Relaxed crystal structures

GaAlSe3 (Cc), relaxed in r2SCAN+rVV10:
{"group": "Cc", "cell": {"a": 6.671, "b": 11.716, "c": 6.65, "beta": 108.49}, "sites": [["Ga", "4a", 0, 0.2474, 0], ["Al", "4a", 0.0306, 0.4149, 0.5039], ["Se", "4a", 0.3705, 0.0779, 0.6206], ["Se", "4a", 0.3886, 0.2572, 0.1124], ["Se", "4a", 0.3965, 0.4163, 0.6419]]}
